Relaxed structures from a DFT study of these cases:
- an O vacancy with added N near the interface of amorphous Al2O3 on amorphous InGaZn4O7
- an O vacancy near the interface of amorphous Al2O3 on amorphous InGaZn4O7

They can include metastable forms and reference structures, such as a clean host or a free molecule. Learned potentials proposed many of the starting structures, and made any amorphous part.

A periodic cell (Al52Ga11In11NO154Zn44, charge +3, net moment 2 μB), relaxed in HSE06:
273
Lattice="11 0 0 0 11 0 0 0 25.5228" pbc="T T T"
O 2.205 0.276 0.005
Al 3.641 1.311 0.012
O 5.502 3.771 0.134
Zn 3.577 4.29 0.06
Zn 0.581 1.304 0.163
Zn 2.417 6.829 0.153
O 8.613 7.771 0.229
Al 10.711 4.56 0.307
Zn 10.58 7.88 0.442
Zn 5.12 8.654 0.392
Ga 6.676 0.482 0.49
O 7.033 9.715 0.596
In 7.626 5.856 0.68
O 3.21 8.762 0.741
Zn 8.661 2.287 1.37
O 3.015 5.577 1.408
O 6.038 7.228 1.447
O 3.976 1.843 1.672
O 10.466 1.538 1.819
O 7.807 3.967 2.023
O 6.918 1.337 2.098
O 10.874 4.454 2.095
O 0.805 7.613 2.139
In 5.779 3.16 2.2
In 7.749 8.466 2.17
Zn 4.467 6.538 2.34
Zn 1.337 5.731 2.477
Zn 2.329 8.858 2.528
O 8.626 6.578 2.599
Zn 10.668 10.897 2.797
Ga 3.079 0.948 3.006
O 1.693 10.672 3.035
Zn 0.364 2.789 3.142
O 9.518 9.358 3.064
O 4.927 4.855 3.196
In 8.964 4.787 3.608
Zn 10.479 7.691 3.571
O 3.783 7.926 3.592
O 6.966 9.637 3.704
O 2.211 2.412 3.812
O 4.416 0.023 3.872
Zn 6.386 0.672 3.877
O 5.606 2.533 4.321
Zn 5.188 9.101 4.318
O 1.937 5.452 4.384
In 3.476 3.903 4.481
O 10.245 3.404 4.674
Zn 5.9 5.66 4.668
Ga 8.666 10.011 4.708
O 10.314 0.178 4.825
O 0.97 8.442 4.906
O 9.947 6.347 5.029
Zn 2.595 7.268 5.014
Zn 1.141 10.406 5.02
O 7.627 4.921 5.292
O 6.506 7.333 5.368
O 7.686 0.417 5.488
Zn 4.241 0.511 5.734
In 0.389 4.853 5.714
O 4.651 4.711 5.933
Ga 8.23 6.825 5.905
Zn 9.449 1.55 5.977
O 8.992 8.69 5.985
In 6.476 3.192 6.138
O 2.422 0.117 6.306
O 4.977 9.669 6.258
In 10.882 8.054 6.628
O 1.726 3.565 6.711
O 3.249 7.555 6.816
Zn 5.273 7.829 6.795
O 5.37 1.429 6.974
Zn 1.587 1.645 7.028
Zn 6.56 10.741 6.987
O 8.301 2.607 7.183
O 0.5 6.182 7.411
Zn 3.075 9.507 7.412
O 10.78 1.366 7.641
Zn 4.51 5.243 7.775
O 8.667 6.831 7.76
O 1.024 9.198 7.922
O 5.826 3.848 8.161
Zn 2.175 6.918 8.293
O 5.588 6.751 8.358
Zn 4.515 2.306 8.474
Ga 1.836 3.853 8.539
Zn 9.833 2.773 8.605
O 6.868 9.732 8.597
Zn 0.217 10.785 8.683
Zn 7.246 2.755 8.859
Zn 10.062 5.723 8.859
O 2.635 2.212 8.961
O 3.003 5.157 9.026
Zn 7.16 5.827 8.978
In 8.535 8.562 9.027
O 4.179 9.594 9.236
O 0.215 4.053 9.382
O 8.48 4.512 9.386
Zn 5.662 8.249 9.586
O 9.564 10.232 9.71
O 5.759 1.746 9.943
O 2.398 7.507 10.099
Zn 5.521 10.807 10.119
O 8.664 2.142 10.18
O 10.31 7.196 10.16
O 7.394 7.383 10.331
O 1.251 0.052 10.392
Ga 8.461 0.405 10.714
In 2.682 9.522 10.681
Zn 3.25 5.321 11.022
In 2.312 1.734 11.141
Ga 0.884 7.242 11.093
Ga 8.365 3.81 11.19
Ga 5.404 2.757 11.423
O 3.691 3.409 11.425
Zn 0.255 4.378 11.392
Zn 10.719 10.066 11.431
O 7.002 10.555 11.358
O 3.843 0.129 11.544
O 6.566 4.17 11.475
O 4.82 7.635 11.629
Zn 8.791 7.077 11.681
O 9.507 5.114 11.847
N 4.791 6.453 11.937
O 0.582 2.609 12.039
O 1.087 8.824 12.012
O 1.515 5.749 12.086
O 9.525 0.361 12.254
O 9.323 8.715 12.584
O 8.445 2.793 12.93
Zn 6.435 5.529 12.891
Ga 10.093 1.935 13.03
Zn 7.876 9.901 12.973
O 5.599 1.794 13.133
Al 4.199 0.542 13.221
O 2.96 1.713 13.534
O 7.934 6.418 13.698
Zn 10.865 8.632 13.711
Zn 9.582 5.403 13.823
Al 1.785 6.041 14.033
O 2.809 7.514 13.962
Ga 7.091 2.561 14.149
Zn 1.42 2.793 14.089
Zn 4.21 3.228 14.051
O 2.727 4.475 14.244
O 0.087 6.777 14.249
O 4.14 10.148 14.28
O 10.662 3.962 14.38
O 6.136 4.188 14.368
O 5.959 8.131 14.435
O 0.008 1.399 14.464
O 7.102 10.474 14.617
O 1.098 9.796 14.658
Al 2.704 9.118 14.753
Zn 4.436 7.121 14.925
Al 7.465 7.399 15.148
Al 5.622 9.718 15.336
Al 0.237 0.083 15.522
O 7.715 1.835 15.728
O 9.022 7.812 15.937
O 9.627 10.421 15.928
Al 7.998 0.111 15.977
O 1.631 5.87 15.952
O 4.556 3.166 16.087
Al 10.76 3.816 16.113
Al 2.796 4.429 16.148
Al 5.919 4.691 16.131
Al 0.072 6.737 16.071
O 1.479 3.166 16.24
O 4.274 5.666 16.154
O 6.708 6.339 16.326
O 3.215 8.675 16.367
O 5.322 0.116 16.595
O 10.05 5.42 16.636
O 6.441 8.886 16.779
O 0.898 0.486 17.013
O 7.422 4.105 16.98
O 0.382 8.243 16.998
Al 9.757 8.998 16.989
Al 4.836 1.748 17.142
O 9.844 2.861 17.218
Al 1.601 1.93 17.545
Al 7.982 2.459 17.52
Al 8.565 5.297 17.624
O 7.728 0.041 17.745
Al 2.03 8.678 17.685
Al 3.621 6.176 17.789
O 3.28 1.486 17.943
Al 6.458 7.431 17.908
O 3.036 4.546 17.979
Al 6.105 10.221 18.044
O 6.159 2.343 18.193
O 5.138 6.405 18.58
O 7.815 6.549 18.625
O 2.492 7.22 18.555
O 9.485 9.409 18.683
O 2.25 9.991 18.812
O 1.087 2.865 18.941
O 8.805 1.872 19.089
Al 10.208 3.029 19.117
O 9.193 4.525 19.141
O 5.941 8.765 19.114
Al 8.966 0.116 19.268
Al 3.358 0.289 19.258
O 5.123 0.123 19.351
Al 2.5 4.051 19.603
Al 5.788 3.037 19.751
O 1.157 5.274 20.028
O 3.983 3.033 20.144
O 6.519 4.609 20.135
O 0.741 8.369 20.131
Al 10.013 8.461 20.073
Al 8.229 5.574 20.212
O 10.689 0.229 20.252
Al 5.272 5.834 20.255
Al 2.008 6.958 20.307
Al 1.193 10.105 20.4
O 9.388 6.939 20.501
O 3.595 5.523 20.63
Al 5.044 8.581 20.621
O 7.769 10.759 20.556
O 2.463 0.367 20.777
Al 6.133 0.295 20.92
O 10.543 3.019 20.95
O 3.313 8.278 20.959
O 5.966 2.025 21.175
O 5.89 7.127 21.267
Al 0.537 4.396 21.411
O 9.517 9.147 21.642
Al 10.764 1.41 21.661
O 5.298 9.934 21.678
Al 4.342 2.573 21.878
O 2.152 3.772 22
O 8.359 5.54 22.059
O 1.828 6.596 22.114
Al 9.031 7.285 22.214
Al 8.433 10.46 22.23
O 0.961 10.034 22.342
O 9.249 1.105 22.504
Al 3.273 5.305 22.506
Al 2.366 0.277 22.564
Al 2.969 8.042 22.726
O 3.986 1.098 22.769
O 4.729 4.059 22.81
O 1.095 1.582 22.91
O 6.852 0.29 22.97
O 10.774 4.821 22.959
O 7.653 7.892 23.078
O 4.203 6.806 23.172
Al 5.982 7.203 23.158
O 10.436 7.482 23.291
O 7.567 3.362 23.404
Al 8.956 4.568 23.357
Al 10.64 9.289 23.382
Al 5.079 10.515 23.4
Al 7.912 1.639 23.524
O 3.264 9.812 23.478
Al 0.797 6.338 23.633
Al 1.645 3.227 23.734
O 8.991 9.934 23.893
Al 6.054 4.188 24.014
O 2.296 5.062 24.082
O 5.767 8.85 24.111
O 1.917 7.855 24.173
O 6.516 5.852 24.281
Al 7.751 8.875 24.59
O 3.006 2.682 24.726
Al 2.132 9.538 24.994
O 5.072 0.37 25.084
O 0.391 3.13 25.061
O 9.094 4.746 25.125
O 0.319 9.53 25.086
O 8.038 1.448 25.247
O 0.397 6.126 25.425

A periodic cell (Al52Ga11In11NO154Zn44, charge +3, net moment 2 μB), relaxed in HSE06:
273
Lattice="11 0 0 0 11 0 0 0 25.5228" pbc="T T T"
O 2.205 0.276 0.008
Al 3.638 1.313 0.024
Zn 3.588 4.291 0.058
Zn 2.419 6.824 0.146
Zn 0.583 1.308 0.16
O 5.519 3.793 0.15
O 8.607 7.764 0.205
Al 10.719 4.563 0.301
Zn 10.579 7.879 0.427
Zn 5.124 8.639 0.388
Ga 6.672 0.484 0.498
O 7.031 9.717 0.588
In 7.623 5.844 0.672
O 3.215 8.761 0.725
Zn 8.652 2.309 1.367
O 3.029 5.578 1.405
O 6.044 7.21 1.443
O 3.96 1.869 1.683
O 10.461 1.56 1.816
O 7.8 3.976 2.046
O 6.906 1.348 2.108
O 10.891 4.464 2.086
O 0.82 7.614 2.126
In 7.761 8.459 2.141
In 5.767 3.169 2.232
Zn 4.48 6.518 2.349
Zn 1.357 5.734 2.478
Zn 2.342 8.864 2.507
O 8.661 6.588 2.579
Zn 10.655 10.911 2.772
Ga 3.075 0.956 3.016
O 9.526 9.364 3.042
O 1.685 10.682 2.999
Zn 0.365 2.81 3.141
O 4.918 4.848 3.257
Zn 10.485 7.689 3.549
In 8.98 4.811 3.615
O 3.793 7.927 3.573
O 6.972 9.619 3.671
O 4.424 0.014 3.838
Zn 6.386 0.646 3.873
O 2.201 2.408 3.858
Zn 5.211 9.071 4.327
O 5.584 2.5 4.381
O 1.961 5.47 4.391
In 3.467 3.9 4.556
O 10.289 3.46 4.683
Zn 5.865 5.692 4.734
Ga 8.652 9.988 4.68
O 10.296 0.192 4.815
O 0.964 8.454 4.885
O 9.957 6.375 5.027
Zn 2.599 7.297 4.994
Zn 1.133 10.397 4.963
O 7.632 4.97 5.276
O 6.469 7.362 5.424
O 7.647 0.337 5.517
Zn 4.303 0.564 5.692
In 0.411 4.908 5.729
Ga 8.224 6.853 5.898
Zn 9.364 1.458 6.017
O 4.66 4.681 6.015
O 8.982 8.697 5.971
O 2.418 0.25 6.171
In 6.473 3.249 6.157
O 4.976 9.697 6.219
In 10.885 8.103 6.627
Zn 1.366 1.727 6.651
O 1.788 3.596 6.713
O 3.205 7.673 6.79
Zn 5.224 7.876 6.879
Zn 6.527 10.652 7.021
O 5.376 1.418 7.082
O 8.222 2.518 7.155
Zn 2.929 9.606 7.321
O 0.56 6.248 7.396
O 10.734 1.498 7.616
O 8.704 6.845 7.743
O 0.93 9.4 7.836
Zn 4.619 5.09 7.919
O 6.222 4.08 8.153
Zn 2.297 6.838 8.254
O 5.55 6.762 8.396
Zn 4.152 1.292 8.558
Zn 9.715 2.913 8.561
Ga 1.918 3.749 8.569
Zn 7.022 2.44 8.749
O 6.765 9.587 8.686
Zn 0.172 10.953 8.71
Zn 7.261 5.673 8.794
Zn 10.205 5.766 8.873
O 3.909 10.279 8.965
O 3.049 5.122 9.065
In 8.598 8.531 9.058
O 2.606 2.179 9.197
O 0.324 4.075 9.385
O 8.743 4.523 9.359
Zn 5.892 8.036 9.749
O 9.536 10.256 9.7
O 5.658 1.651 9.928
O 2.487 7.665 9.978
O 8.522 2.119 10.111
O 10.432 7.234 10.16
Zn 5.548 10.673 10.206
O 7.566 7.221 10.326
O 1.145 0.137 10.462
In 2.631 9.67 10.529
Ga 8.462 0.417 10.751
Ga 1.032 7.298 11.05
Ga 8.399 3.808 11.097
Zn 3.315 5.259 11.052
In 2.277 1.758 11.284
Zn 0.299 4.423 11.347
Ga 5.448 2.733 11.372
O 6.597 4.165 11.387
O 7.045 10.469 11.383
Zn 10.714 10.08 11.479
O 3.898 0.029 11.558
O 3.777 3.439 11.619
O 4.894 7.663 11.563
Zn 8.935 7.034 11.693
O 9.542 5.085 11.864
N 4.851 6.483 11.895
O 1.607 5.789 12.04
O 1.157 8.859 11.996
O 0.569 2.684 12.11
O 9.518 0.403 12.281
O 9.397 8.708 12.585
Zn 6.521 5.479 12.839
O 8.405 2.791 12.885
Zn 7.957 9.891 13.011
O 5.605 1.761 13.109
Ga 10.075 2.007 13.098
Al 4.226 0.495 13.216
O 2.934 1.641 13.463
O 7.967 6.399 13.693
Zn 10.958 8.574 13.686
Zn 9.589 5.346 13.835
Zn 4.192 3.255 13.889
Al 1.838 6.038 14.038
O 2.87 7.493 13.961
Ga 7.079 2.537 14.127
Zn 1.42 2.741 14.133
O 2.68 4.431 14.231
O 0.126 6.708 14.249
O 6.131 4.176 14.332
O 4.167 10.133 14.315
O 0.052 1.313 14.432
O 10.534 3.825 14.412
O 6.007 8.139 14.424
O 7.129 10.485 14.615
O 1.134 9.734 14.695
Al 2.751 9.085 14.774
Zn 4.508 7.1 14.907
Al 7.497 7.378 15.134
Al 5.663 9.717 15.337
Al 0.256 0.029 15.525
O 7.724 1.837 15.711
O 9.044 7.771 15.936
O 9.635 10.39 15.929
Al 8.026 0.119 15.974
O 4.502 3.133 16.018
O 1.694 5.869 15.968
Al 10.73 3.76 16.137
Al 2.834 4.367 16.131
Al 5.931 4.683 16.096
O 4.293 5.631 16.113
Al 0.114 6.699 16.084
O 1.461 3.145 16.238
O 6.702 6.337 16.301
O 3.238 8.619 16.392
O 5.329 0.111 16.594
O 10.079 5.385 16.645
O 6.483 8.898 16.779
O 0.895 0.462 17.018
O 7.429 4.097 16.961
O 0.388 8.216 17.008
Al 9.761 8.966 16.989
Al 4.814 1.746 17.106
O 9.828 2.811 17.247
Al 7.958 2.434 17.529
Al 1.588 1.91 17.553
Al 8.571 5.287 17.618
O 7.735 0.085 17.741
Al 3.591 6.184 17.723
Al 2.033 8.662 17.696
O 3.272 1.478 17.935
Al 6.45 7.432 17.892
O 3.054 4.532 17.96
Al 6.115 10.233 18.043
O 6.126 2.358 18.163
O 5.108 6.419 18.54
O 7.803 6.539 18.604
O 2.477 7.197 18.557
O 9.475 9.411 18.674
O 2.261 9.982 18.812
O 1.077 2.862 18.936
O 8.768 1.885 19.132
Al 10.19 3.021 19.135
O 9.192 4.528 19.141
O 5.936 8.768 19.1
Al 8.965 0.125 19.273
Al 3.365 0.287 19.255
O 5.13 0.128 19.351
Al 2.5 4.052 19.581
Al 5.771 3.038 19.735
O 1.156 5.263 20.026
O 3.972 3.029 20.138
O 6.502 4.615 20.11
O 0.738 8.367 20.125
Al 10.009 8.468 20.067
O 10.689 0.232 20.244
Al 8.214 5.577 20.202
Al 5.255 5.844 20.214
Al 2.01 6.947 20.304
Al 1.197 10.1 20.396
O 9.363 6.953 20.487
O 3.59 5.52 20.625
Al 5.042 8.586 20.61
O 7.765 10.749 20.554
O 2.462 0.368 20.77
Al 6.133 0.299 20.923
O 10.545 3.013 20.959
O 3.31 8.279 20.953
O 5.964 2.032 21.163
O 5.883 7.123 21.244
Al 0.545 4.387 21.414
O 9.527 9.154 21.64
Al 10.768 1.402 21.666
O 5.298 9.933 21.676
Al 4.341 2.575 21.872
O 2.158 3.768 22.01
O 8.362 5.537 22.05
O 1.829 6.592 22.11
Al 9.029 7.284 22.204
Al 8.43 10.456 22.227
O 0.961 10.037 22.334
O 9.25 1.1 22.505
Al 3.278 5.303 22.502
Al 2.37 0.277 22.557
Al 2.969 8.041 22.719
O 3.99 1.097 22.761
O 4.73 4.055 22.813
O 1.099 1.578 22.913
O 6.849 0.294 22.966
O 10.775 4.822 22.956
Al 5.982 7.2 23.137
O 7.647 7.902 23.051
O 4.206 6.807 23.163
O 10.434 7.481 23.281
O 7.569 3.359 23.404
Al 8.957 4.566 23.352
Al 10.637 9.29 23.37
Al 5.077 10.518 23.398
Al 7.914 1.636 23.527
O 3.264 9.815 23.473
Al 0.797 6.339 23.626
Al 1.655 3.226 23.736
O 8.986 9.933 23.89
Al 6.057 4.189 24.014
O 2.304 5.065 24.084
O 5.768 8.849 24.106
O 1.917 7.855 24.166
O 6.524 5.854 24.263
Al 7.74 8.874 24.574
O 3.018 2.682 24.725
Al 2.131 9.539 24.986
O 5.069 0.377 25.089
O 0.4 3.132 25.058
O 9.096 4.734 25.125
O 0.318 9.531 25.075
O 8.033 1.45 25.253
O 0.397 6.129 25.415

A periodic cell (Al52Ga11In11NO154Zn44, charge +2, net moment 1 μB), relaxed in HSE06:
273
Lattice="11 0 0 0 11 0 0 0 25.5228" pbc="T T T"
Al 3.642 1.356 0.005
Zn 3.599 4.378 0.038
Zn 0.575 1.348 0.143
O 5.539 3.884 0.146
O 8.583 7.774 0.18
Al 10.708 4.603 0.327
Zn 2.331 6.917 0.254
Zn 10.549 7.911 0.418
Zn 5.109 8.656 0.366
Ga 6.669 0.51 0.482
In 7.593 5.85 0.646
O 7.022 9.743 0.58
O 3.214 8.818 0.752
Zn 8.64 2.326 1.373
O 3.014 5.611 1.419
O 6.028 7.222 1.418
O 3.979 1.886 1.664
O 10.447 1.573 1.796
O 7.783 3.996 2.035
O 6.89 1.379 2.087
O 10.87 4.495 2.115
O 0.85 7.621 2.11
In 7.749 8.464 2.114
In 5.743 3.207 2.225
Zn 4.477 6.537 2.353
Zn 1.365 5.734 2.529
O 8.662 6.606 2.567
Zn 2.367 8.88 2.56
Zn 10.676 10.91 2.729
Ga 3.064 0.973 2.981
O 9.533 9.365 2.979
O 1.679 10.69 2.995
Zn 0.339 2.807 3.134
O 4.907 4.886 3.275
Zn 10.492 7.697 3.527
In 8.943 4.828 3.607
O 3.792 7.914 3.611
O 6.963 9.585 3.66
O 4.394 0.011 3.803
Zn 6.321 0.634 3.801
O 2.183 2.436 3.778
O 5.503 2.528 4.342
O 1.952 5.475 4.423
Zn 5.249 8.989 4.397
In 3.452 3.88 4.55
Ga 8.666 10.015 4.613
O 10.206 3.415 4.676
O 10.293 0.187 4.759
Zn 5.779 5.752 4.796
O 0.965 8.432 4.883
O 9.953 6.359 5.021
Zn 1.099 10.394 4.977
Zn 2.628 7.3 5.071
O 7.672 0.444 5.327
O 7.583 5.016 5.258
O 6.394 7.397 5.534
Zn 4.229 0.538 5.659
In 0.379 4.866 5.711
Zn 9.401 1.58 5.88
Ga 8.173 6.874 5.862
O 8.955 8.688 5.886
O 4.619 4.679 6.027
In 6.42 3.243 6.121
O 2.384 0.195 6.203
O 4.971 9.748 6.193
O 1.726 3.545 6.644
In 10.825 8.025 6.593
Zn 6.58 10.812 6.809
O 3.263 7.676 6.866
O 5.33 1.455 7.009
Zn 1.43 1.631 6.962
O 8.162 2.488 7.104
Zn 5.336 8.095 7.15
O 0.54 6.192 7.409
Zn 2.867 9.58 7.357
O 10.639 1.41 7.587
O 8.677 6.83 7.713
O 0.869 9.309 7.792
Zn 4.62 5.154 7.908
O 6.179 4.037 8.138
Zn 2.258 6.867 8.286
O 6.74 9.666 8.35
Zn 4.167 1.253 8.538
Zn 9.671 2.821 8.53
Ga 1.894 3.794 8.476
O 5.641 6.753 8.494
Zn 7.328 5.555 8.634
Zn 10.984 10.799 8.636
Zn 6.963 2.373 8.722
O 2.478 2.08 8.893
Zn 10.23 5.711 8.925
O 3.025 5.108 9.025
In 8.281 8.491 8.995
O 3.866 10.271 9.014
O 8.756 4.434 9.329
O 0.336 3.986 9.396
O 9.408 10.091 9.674
O 5.639 1.478 9.891
Zn 5.681 10.409 9.854
O 2.507 7.68 10.013
O 8.468 1.992 10.068
O 1.021 0.018 10.315
O 10.507 7.073 10.272
Zn 5.707 7.069 10.373
O 7.593 7.157 10.405
In 2.59 9.662 10.596
Ga 8.396 0.296 10.77
In 2.126 1.672 11.01
Ga 8.381 3.647 11.063
Zn 3.223 5.014 11.066
Ga 1.109 7.217 11.125
O 6.968 10.273 11.292
Ga 5.376 2.52 11.383
O 3.64 3.142 11.424
O 6.575 3.946 11.379
Zn 0.285 4.353 11.36
Zn 10.605 9.885 11.394
N 4.579 6.262 11.64
Zn 9.024 6.951 11.701
O 3.495 0.153 11.757
O 9.5 4.924 11.856
O 1.109 8.814 12.027
O 0.611 2.596 12.094
O 1.576 5.694 12.1
O 9.559 0.316 12.177
O 9.334 8.639 12.663
O 5.047 5.904 12.831
O 8.444 2.643 12.909
Ga 10.12 1.849 13.036
Zn 6.83 5.097 12.962
Zn 7.649 9.557 13.008
O 5.611 1.609 13.079
Al 4.098 0.508 13.366
O 8.116 6.271 13.72
Zn 10.955 8.602 13.723
Zn 9.751 5.288 13.817
O 2.953 7.501 13.951
O 3.124 1.708 14.085
Ga 7.115 2.28 14.138
Zn 1.479 2.723 14.141
Zn 4.304 3.262 14.105
Al 1.925 6.043 14.06
O 2.723 4.437 14.26
O 0.205 6.718 14.274
O 6.313 8.278 14.264
O 0.116 1.238 14.383
O 10.671 3.806 14.44
O 6.237 3.944 14.436
O 4.208 10.035 14.374
Zn 4.778 7.008 14.47
O 7.18 10.659 14.588
O 1.206 9.666 14.8
Al 2.817 8.974 14.909
Al 7.646 7.333 15.07
Al 5.765 9.789 15.304
Al 0.33 0.019 15.547
O 7.824 1.853 15.798
O 4.372 5.73 15.947
O 9.114 7.795 15.937
Al 8.103 0.14 16.011
O 1.803 5.983 16.015
O 9.695 10.399 15.959
Al 5.953 4.705 16.125
Al 0.178 6.744 16.103
O 4.575 3.263 16.197
Al 10.809 3.803 16.165
Al 2.921 4.423 16.151
O 6.751 6.377 16.217
O 1.523 3.219 16.287
O 3.212 8.43 16.548
O 5.359 0.177 16.589
O 10.152 5.428 16.664
O 6.435 8.934 16.738
O 0.911 0.53 17.039
O 7.458 4.16 17.017
Al 9.778 8.986 17.024
O 0.386 8.235 17.08
Al 4.856 1.792 17.161
O 9.873 2.896 17.277
Al 3.515 6.485 17.441
Al 8 2.512 17.548
Al 1.628 1.97 17.561
Al 8.634 5.325 17.631
O 7.759 0.032 17.765
Al 6.447 7.465 17.824
Al 1.975 8.688 17.825
O 3.106 4.747 17.916
O 3.3 1.522 17.96
Al 6.114 10.261 18.03
O 6.189 2.367 18.217
O 5.051 6.527 18.414
O 7.807 6.585 18.561
O 2.452 7.229 18.626
O 9.507 9.449 18.702
O 2.252 10.056 18.849
O 1.124 2.946 18.935
O 8.814 1.909 19.117
Al 10.228 3.071 19.141
O 5.969 8.81 19.088
O 9.21 4.578 19.175
Al 8.97 0.152 19.277
Al 3.366 0.349 19.286
O 5.127 0.155 19.353
Al 2.541 4.196 19.485
Al 5.771 3.111 19.745
O 3.969 3.122 20.101
O 6.478 4.707 20.07
O 1.167 5.3 20.058
Al 5.213 5.94 20.085
Al 10.03 8.521 20.094
Al 8.192 5.639 20.191
O 0.754 8.42 20.159
O 10.701 0.263 20.27
Al 2.045 6.973 20.335
Al 1.206 10.153 20.437
O 9.325 7.027 20.478
O 3.589 5.593 20.626
Al 5.054 8.651 20.592
O 7.774 10.805 20.573
O 2.466 0.433 20.805
Al 6.136 0.363 20.915
O 10.576 3.027 20.963
O 3.324 8.346 20.976
O 5.922 2.09 21.168
O 5.872 7.164 21.194
Al 0.604 4.374 21.42
Al 10.776 1.427 21.688
O 9.551 9.206 21.667
O 5.306 9.993 21.671
Al 4.264 2.652 21.855
O 2.219 3.774 22.047
O 8.391 5.57 22.045
O 1.851 6.639 22.131
Al 9.038 7.315 22.205
Al 8.428 10.494 22.241
O 0.966 10.094 22.369
O 9.256 1.136 22.525
Al 3.306 5.353 22.507
Al 2.37 0.334 22.594
Al 2.988 8.085 22.739
O 3.978 1.164 22.78
O 4.734 4.105 22.812
O 6.85 0.342 22.973
O 1.089 1.628 22.953
O 10.815 4.828 22.957
O 7.644 7.957 23.013
Al 5.99 7.235 23.09
O 4.224 6.85 23.162
Al 8.986 4.594 23.342
O 10.445 7.505 23.283
O 7.582 3.4 23.392
Al 10.632 9.324 23.377
Al 5.08 10.568 23.39
Al 7.914 1.68 23.529
O 3.274 9.858 23.486
Al 0.824 6.368 23.637
Al 1.661 3.287 23.767
O 8.979 9.963 23.906
Al 6.067 4.235 23.989
O 2.308 5.117 24.091
O 5.774 8.884 24.092
O 6.546 5.898 24.22
O 1.934 7.892 24.191
Al 7.72 8.901 24.56
O 3.026 2.746 24.748
Al 2.132 9.578 24.997
O 5.069 0.413 25.077
O 0.411 3.184 25.091
O 9.098 4.762 25.119
O 0.313 9.558 25.089
O 8.029 1.487 25.25
O 0.38 6.165 25.419
O 2.202 0.324 25.508
